Relaxed structures from a DFT study of the gas-phase ligand exchange Al(CH3)2Cl + Si2H6 → AlH(CH3)2 + SiH3SiH2Cl

They can include metastable forms and fragments. Learned potentials proposed many of the starting structures.

The products' complex (1 Al, 2 C, 1 Cl, 12 H and 2 Si atoms, singlet), relaxed in ωB97X-D3(BJ):
18
pbc="F F F"
Al 0.756 0.754 -0.281
C -0.165 2.463 -0.051
H -0.057 3.092 -0.952
H 0.251 3.041 0.792
H -1.246 2.341 0.129
C 2.705 0.594 -0.232
H 3.155 0.969 -1.168
H 3.035 -0.452 -0.114
H 3.146 1.179 0.592
Cl 0.166 -0.388 1.874
Si -2.399 -1.452 -0.433
H -2.616 0.003 -0.258
H -3.606 -2.179 0.052
H -2.169 -1.804 -1.854
Si -0.575 -2.097 0.859
H -0.031 -0.403 -1.085
H -0.926 -2.986 1.996
H 0.576 -2.675 0.135
